Relaxed structures: I41/amd Mo2N(100) on Fm-3m Cu(111)

1 cell of Mo2N(100) on 6 of Cu(111), with [010] along [1-21]; the film is strained by +2.7% and −4.3% in the plane and +1.3% along its normal. The learned potential PET-MAD placed the film on the substrate, for up to three pairs of terminations. DFT then relaxed up to 6 Å on each side of the interface, with the rest of the substrate held and the rest of the film rigid, and the same atoms of each slab alone.

The interface (36 Cu, 24 Mo and 12 N atoms), relaxed in r2SCAN+rVV10:
72
Lattice="0 4.3716 0 -7.5718 0 0 0 0 38.4" pbc="T T F"
Cu -6.309 0.724 7.481
Cu -3.785 0.724 7.481
Cu -1.261 0.724 7.481
Cu -5.047 2.909 7.481
Cu -2.523 2.909 7.481
Cu 0.001 2.909 7.481
Cu -5.048 1.452 9.509
Cu -2.524 1.452 9.509
Cu 0 1.452 9.509
Cu -6.31 3.638 9.509
Cu -3.786 3.638 9.509
Cu -1.262 3.638 9.509
Cu -7.567 0.002 11.541
Cu -5.043 0.002 11.541
Cu -2.519 0.002 11.541
Cu -6.305 2.188 11.541
Cu -3.781 2.188 11.541
Cu -1.257 2.188 11.541
Cu -6.293 0.719 13.617
Cu -3.801 0.738 13.591
Cu -1.247 0.761 13.563
Cu -7.545 2.924 13.591
Cu -5.054 2.905 13.617
Cu -2.528 2.947 13.564
Cu -7.531 1.436 15.632
Cu -2.538 1.473 15.552
Cu -3.815 3.622 15.632
Cu -1.236 3.658 15.552
Cu -5.063 1.418 15.747
Cu -6.282 3.604 15.747
Cu -2.504 0.014 17.509
Cu -1.269 2.199 17.509
Cu -0.022 0.005 17.694
Cu -3.75 2.193 17.693
Cu -4.966 0.025 17.979
Cu -6.377 2.209 17.977
Mo -6.454 0.299 20.09
Mo -3.006 0.293 20.067
N -0.934 0.267 20.086
Mo -4.892 2.48 20.09
N -2.839 2.456 20.086
Mo -0.767 2.483 20.066
Mo -1.078 0.253 22.144
Mo -2.694 2.457 22.143
N -6.609 0.289 22.195
Mo -4.551 0.27 22.177
Mo -6.794 2.455 22.177
N -4.735 2.474 22.195
Mo -6.495 0.278 24.349
Mo -4.85 2.466 24.349
Mo -2.974 0.282 24.36
N -0.949 0.284 24.357
N -2.825 2.458 24.355
Mo -0.799 2.465 24.36
Mo -4.584 0.281 26.455
Mo -1.086 0.278 26.463
Mo -6.761 2.464 26.458
Mo -2.689 2.463 26.462
N -6.619 0.276 26.553
N -4.731 2.461 26.552
Mo -3.081 0.275 28.577
N -0.988 0.275 28.581
N -2.792 2.463 28.578
Mo -0.696 2.461 28.574
Mo -6.494 0.27 28.744
Mo -4.856 2.459 28.743
Mo -1.139 0.282 30.581
Mo -2.639 2.466 30.579
Mo -4.683 0.28 30.714
Mo -6.661 2.468 30.714
N -6.769 0.274 31.001
N -4.582 2.458 30.999

The strained slab of I41/amd Mo2N(100) alone (24 Mo and 12 N atoms), relaxed in r2SCAN+rVV10:
36
Lattice="0 4.3716 0 -7.5718 0 0 0 0 25.6" pbc="T T F"
N -0.824 0.282 7.27
N -2.921 2.468 7.268
Mo -2.887 0.288 7.522
Mo -0.859 2.474 7.522
Mo -6.409 0.29 7.569
Mo -4.907 2.475 7.569
Mo -1.071 0.282 9.541
Mo -2.674 2.468 9.542
N -6.597 0.29 9.575
Mo -4.5 0.286 9.617
Mo -6.817 2.471 9.618
N -4.72 2.477 9.576
N -0.94 0.286 11.678
N -2.805 2.472 11.676
Mo -6.479 0.288 11.766
Mo -2.976 0.288 11.765
Mo -4.838 2.474 11.766
Mo -0.768 2.474 11.766
Mo -4.57 0.291 13.843
Mo -6.747 2.474 13.847
N -6.605 0.286 13.941
Mo -1.072 0.288 13.851
N -4.717 2.471 13.941
Mo -2.675 2.474 13.85
Mo -3.067 0.285 15.965
N -0.975 0.285 15.97
N -2.778 2.474 15.966
Mo -0.682 2.471 15.962
Mo -6.481 0.28 16.133
Mo -4.842 2.469 16.132
Mo -1.125 0.292 17.969
Mo -2.625 2.476 17.967
Mo -4.669 0.29 18.102
Mo -6.648 2.478 18.102
N -6.755 0.284 18.39
N -4.568 2.468 18.387
